Relaxed structures from a DFT study of one Li atom on free-standing graphene with a divacancy whose 4 rim atoms are replaced by N

They can include metastable forms and reference structures, such as a clean host or a free molecule. Learned potentials proposed many of the starting structures, and made any amorphous part.

A slab (C66LiN4, net moment 1 μB), relaxed in r2SCAN+rVV10:
71
Lattice="14.7285 0 0 -7.3642 12.7552 0 0 0 14" pbc="T T F"
Li -0.001 0 0.011
C 9.22 0.34 0.012
C 11.715 0.272 0.02
C 4.282 0.382 0.009
C 6.748 0.356 0.009
N 1.869 0.452 0.007
C 11.748 1.72 0.008
N -0.545 1.846 0.006
C 1.88 1.792 0.01
C 4.309 1.793 0.012
C 6.771 1.771 0.009
C 9.247 1.754 0.006
C 10.504 2.438 0.004
C 0.61 2.526 0.009
C 3.088 2.514 0.015
C 5.545 2.487 0.013
C 8.012 2.467 0.007
C 12.985 2.473 0.005
C -1.812 3.901 0.004
C 0.631 3.932 0.015
C 3.082 3.924 0.024
C 5.539 3.898 0.022
C 8.001 3.883 0.01
C 10.468 3.869 0.001
C -0.603 4.629 0.01
C 1.855 4.633 0.025
C 4.309 4.613 0.031
C 6.769 4.595 0.021
C 9.233 4.582 0.006
C 11.679 4.599 0.001
C -3.068 6.024 0.002
C -0.621 6.046 0.013
C 1.838 6.039 0.033
C 4.296 6.023 0.041
C 6.757 6.008 0.029
C 9.216 6.005 0.009
C 0.604 6.748 0.025
C 3.066 6.733 0.043
C 5.523 6.716 0.041
C 7.982 6.709 0.022
C 10.43 6.732 0.005
C -1.854 6.751 0.007
C 3.053 8.143 0.046
C 5.506 8.123 0.046
C 7.965 8.126 0.026
C -4.318 8.156 0.008
C -1.872 8.173 0.009
C 0.592 8.161 0.027
C 4.279 8.831 0.048
C 6.73 8.823 0.039
C -3.107 8.886 0.007
C -0.64 8.872 0.017
C 1.822 8.857 0.037
C 9.174 8.855 0.017
C 4.274 10.241 0.042
C 6.752 10.23 0.037
C -5.624 10.283 0.019
C -3.143 10.317 0.008
C -0.651 10.289 0.015
C 1.817 10.269 0.031
N 7.907 10.909 0.028
C -4.387 11.036 0.011
C -1.886 11.002 0.009
C 0.591 10.985 0.019
C 3.053 10.962 0.033
C 5.481 10.964 0.038
N 5.492 12.304 0.028
C -1.859 12.416 0.008
C 0.613 12.4 0.013
C 3.079 12.373 0.021
C -4.354 12.483 0.009

A slab (C66LiN4, net moment 1 μB), relaxed in r2SCAN+rVV10:
71
Lattice="14.7285 0 0 -7.3642 12.7552 0 0 0 14" pbc="T T F"
Li -0.001 0.001 6.983
C 9.22 0.34 6.992
C 11.715 0.272 6.983
C 4.282 0.382 7.014
C 6.748 0.356 7.004
N 1.869 0.452 7.019
C 11.748 1.72 6.996
N -0.546 1.846 7.022
C 1.88 1.792 7.031
C 4.308 1.793 7.028
C 6.771 1.771 7.015
C 9.247 1.754 6.999
C 10.504 2.438 6.998
C 0.609 2.526 7.03
C 3.088 2.514 7.035
C 5.544 2.487 7.028
C 8.012 2.467 7.01
C 12.985 2.473 7.009
C -1.812 3.901 7.008
C 0.631 3.932 7.027
C 3.082 3.924 7.036
C 5.54 3.899 7.031
C 8.001 3.883 7.012
C 10.468 3.869 7
C -0.603 4.629 7.015
C 1.855 4.633 7.03
C 4.309 4.613 7.033
C 6.769 4.595 7.02
C 9.233 4.582 7.002
C 11.679 4.599 6.999
C -3.068 6.024 6.993
C -0.621 6.046 7.007
C 1.838 6.039 7.02
C 4.296 6.023 7.023
C 6.757 6.008 7.01
C 9.216 6.005 6.995
C 0.604 6.748 7.009
C 3.066 6.733 7.017
C 5.524 6.717 7.011
C 7.982 6.709 6.995
C 10.43 6.732 6.987
C -1.854 6.75 6.994
C 3.053 8.143 7.001
C 5.506 8.123 6.995
C 7.965 8.126 6.983
C -4.318 8.156 6.981
C -1.872 8.173 6.988
C 0.592 8.161 6.998
C 4.279 8.831 6.991
C 6.73 8.823 6.981
C -3.107 8.886 6.982
C -0.64 8.872 6.99
C 1.822 8.857 6.994
C 9.174 8.855 6.977
C 4.274 10.241 6.979
C 6.752 10.23 6.969
C -5.624 10.283 6.975
C -3.143 10.317 6.986
C -0.651 10.289 6.988
C 1.817 10.269 6.986
N 7.907 10.909 6.964
C -4.387 11.036 6.987
C -1.886 11.002 6.991
C 0.59 10.985 6.988
C 3.053 10.962 6.981
C 5.481 10.964 6.971
N 5.492 12.304 6.972
C -1.859 12.416 7.003
C 0.613 12.4 6.993
C 3.079 12.373 6.984
C -4.354 12.483 7.007

A slab (C66N4), relaxed in r2SCAN+rVV10:
70
Lattice="14.7285 0 0 -7.3642 12.7552 0 0 0 14" pbc="T T F"
C 11.681 0.288 6.95
C 6.752 10.278 6.919
N 7.897 10.938 6.884
C 5.465 11.022 6.918
N 5.464 12.342 6.88
C 4.254 0.393 7.022
C 6.72 0.37 6.999
C 9.187 0.356 6.991
C 11.71 1.739 6.996
C 4.272 1.803 7.021
C 6.739 1.786 6.998
C 9.213 1.767 6.99
C 3.047 2.511 7.033
C 5.511 2.501 7.007
C 7.978 2.481 6.995
C 10.472 2.454 6.997
C 12.951 2.489 7.046
C -1.847 3.915 7.025
C 0.59 3.93 7.037
C 3.046 3.925 7.02
C 5.506 3.91 7.009
C 7.968 3.899 7.003
C 10.437 3.888 7.007
C -0.635 4.636 7.028
C 1.815 4.635 7.022
C 4.271 4.622 7.014
C 6.738 4.609 7.007
C 9.201 4.6 7.006
C 11.646 4.615 7.01
C -3.1 6.039 7.007
C 1.807 6.045 7.018
C 4.264 6.038 7.017
C 6.728 6.027 7.01
C 9.184 6.021 7.007
C -0.65 6.058 7.017
C 3.036 6.747 7.019
C 5.494 6.739 7.014
C 7.95 6.726 7.004
C 10.401 6.745 7.005
C -1.883 6.764 7.009
C 0.573 6.758 7.017
C 5.485 8.15 7.006
C 7.935 8.148 6.99
C -4.346 8.17 6.999
C -1.901 8.185 7.005
C 0.562 8.175 7.015
C 3.029 8.163 7.016
C -3.136 8.897 6.999
C -0.668 8.885 7.01
C 1.795 8.875 7.014
C 4.255 8.86 7.006
C 6.71 8.855 6.983
C 9.148 8.869 6.985
C -5.651 10.295 6.957
C -3.172 10.331 7.004
C -0.678 10.304 7.009
C 1.789 10.283 7.004
C 4.253 10.274 6.982
C -4.41 11.046 7.003
C -1.912 11.017 7.01
C 0.562 10.999 7.005
C 3.028 10.981 6.987
C -1.887 12.428 7.007
C 0.58 12.415 6.999
C 3.047 12.392 6.979
C -4.381 12.496 7.049
N 1.837 0.442 7.12
N -0.596 1.846 7.117
C 1.836 1.762 7.09
C 0.548 2.506 7.09
